Relaxed structures from a DFT study of the reaction SiH2Cl2(g) → SiH2Cl* + Cl* (dissociative adsorption; SiH2Cl goes to the P atom and Cl to the Si atom) at the two atoms of one dimer (bare Si and bare P) on otherwise H-covered Si(001)-2×1

They can include metastable forms and reference structures, such as a clean host or a free molecule. Learned potentials proposed many of the starting structures, and made any amorphous part.

A slab (Cl2H48PSi112, net moment 1 μB), relaxed in r2SCAN+rVV10 with the first 64 atoms held:
163
Lattice="15.3748 0 0 0 15.3748 0 0 0 27.5" pbc="T T F"
H 1.922 0.789 6
H 5.766 0.789 6
H 9.609 0.789 6
H 13.453 0.789 6
H 1.922 3.055 6
H 5.766 3.055 6
H 9.609 3.055 6
H 13.453 3.055 6
H 1.922 4.633 6
H 5.766 4.633 6
H 9.609 4.633 6
H 13.453 4.633 6
H 1.922 6.899 6
H 5.766 6.899 6
H 9.609 6.899 6
H 13.453 6.899 6
H 1.922 8.476 6
H 5.766 8.476 6
H 9.609 8.476 6
H 13.453 8.476 6
H 1.922 10.742 6
H 5.766 10.742 6
H 9.609 10.742 6
H 13.453 10.742 6
H 1.922 12.32 6
H 5.766 12.32 6
H 9.609 12.32 6
H 13.453 12.32 6
H 1.922 14.586 6
H 5.766 14.586 6
H 9.609 14.586 6
H 13.453 14.586 6
Si 1.922 1.922 6.968
Si 5.766 1.922 6.968
Si 9.609 1.922 6.968
Si 13.453 1.922 6.968
Si 1.922 5.766 6.968
Si 5.766 5.766 6.968
Si 9.609 5.766 6.968
Si 13.453 5.766 6.968
Si 1.922 9.609 6.968
Si 5.766 9.609 6.968
Si 9.609 9.609 6.968
Si 13.453 9.609 6.968
Si 1.922 13.453 6.968
Si 5.766 13.453 6.968
Si 9.609 13.453 6.968
Si 13.453 13.453 6.968
Si 0 1.922 8.327
Si 3.844 1.922 8.327
Si 7.687 1.922 8.327
Si 11.531 1.922 8.327
Si 0 5.766 8.327
Si 3.844 5.766 8.327
Si 7.687 5.766 8.327
Si 11.531 5.766 8.327
Si 0 9.609 8.327
Si 3.844 9.609 8.327
Si 7.687 9.609 8.327
Si 11.531 9.609 8.327
Si 0 13.453 8.327
Si 3.844 13.453 8.327
Si 7.687 13.453 8.327
Si 11.531 13.453 8.327
Si 3.883 0 9.685
Si 7.658 0 9.686
Si 11.572 0.001 9.68
Si 15.35 0.001 9.682
Si 3.885 3.846 9.689
Si 7.652 3.843 9.683
Si 11.573 3.841 9.678
Si 15.347 3.845 9.686
Si 3.88 7.69 9.691
Si 7.639 7.687 9.675
Si 11.561 7.693 9.688
Si 15.347 7.685 9.676
Si 3.879 11.528 9.691
Si 7.641 11.533 9.679
Si 11.559 11.524 9.691
Si 15.338 11.53 9.683
Si 9.616 3.825 10.937
Si 1.929 0.001 10.958
Si 9.62 0.003 10.952
Si 1.928 3.846 10.96
Si 1.921 7.686 10.958
Si 9.579 7.678 10.953
Si 1.918 11.532 10.956
Si 9.581 11.541 10.964
Si 5.772 0 11.133
Si 13.462 0.005 11.118
Si 13.454 3.845 11.126
Si 5.775 3.855 11.142
Si 5.774 7.694 11.141
Si 13.46 7.683 11.112
Si 5.773 11.527 11.142
Si 13.447 11.528 11.129
Si 9.62 5.743 12.24
Si 9.623 9.604 12.245
Si 1.931 1.923 12.274
Si 9.622 1.92 12.271
Si 1.931 5.767 12.277
Si 1.907 9.609 12.266
Si 1.931 13.453 12.273
Si 9.626 13.463 12.272
Si 5.776 1.925 12.534
Si 13.462 1.923 12.524
Si 13.458 5.773 12.523
Si 13.447 9.592 12.516
Si 5.774 13.451 12.539
Si 13.467 13.46 12.514
Si 5.785 5.783 12.554
Si 5.785 9.608 12.554
Si 11.411 5.827 13.733
Si 11.396 9.532 13.735
Si 0.117 1.923 13.765
Si 3.741 1.923 13.771
Si 7.814 1.928 13.766
Si 11.435 1.946 13.764
Si 0.111 5.764 13.762
Si 3.739 5.776 13.783
Si 7.851 5.763 13.767
Si 0.096 9.606 13.765
Si 3.716 9.605 13.76
Si 3.737 13.446 13.776
Si 11.448 13.444 13.754
Si 0.115 13.455 13.76
Si 7.82 13.461 13.763
Si 7.495 9.589 14.283
Si 0.721 0 14.984
Si 3.13 -0.001 14.988
Si 8.425 0.006 14.983
Si 10.834 0.004 14.979
Si 0.72 3.845 14.986
Si 3.129 3.846 14.99
Si 8.433 3.84 14.994
Si 10.841 3.888 14.989
Si 8.676 7.637 14.972
Si 0.701 7.684 14.983
Si 3.102 7.695 14.994
P 10.995 7.68 15.027
Si 0.706 11.531 14.979
Si 3.112 11.522 14.987
Si 10.88 11.492 14.96
Si 8.494 11.595 15.035
Cl 6.093 9.409 15.97
H 11.435 11.485 16.346
H 0.181 -0.001 16.376
H 3.661 0.001 16.383
H 7.892 -0.001 16.377
H 0.181 3.844 16.377
H 3.66 3.842 16.385
H 7.87 3.832 16.373
H 11.405 3.869 16.368
H 0.155 7.682 16.372
H 3.602 7.693 16.396
H 0.164 11.536 16.369
H 3.629 11.52 16.384
H 11.371 15.373 16.372
H 8.065 11.752 16.455
Si 8.17 7.384 17.254
H 6.827 6.812 17.501
Cl 9.53 6 18.003
H 8.367 8.63 18.03
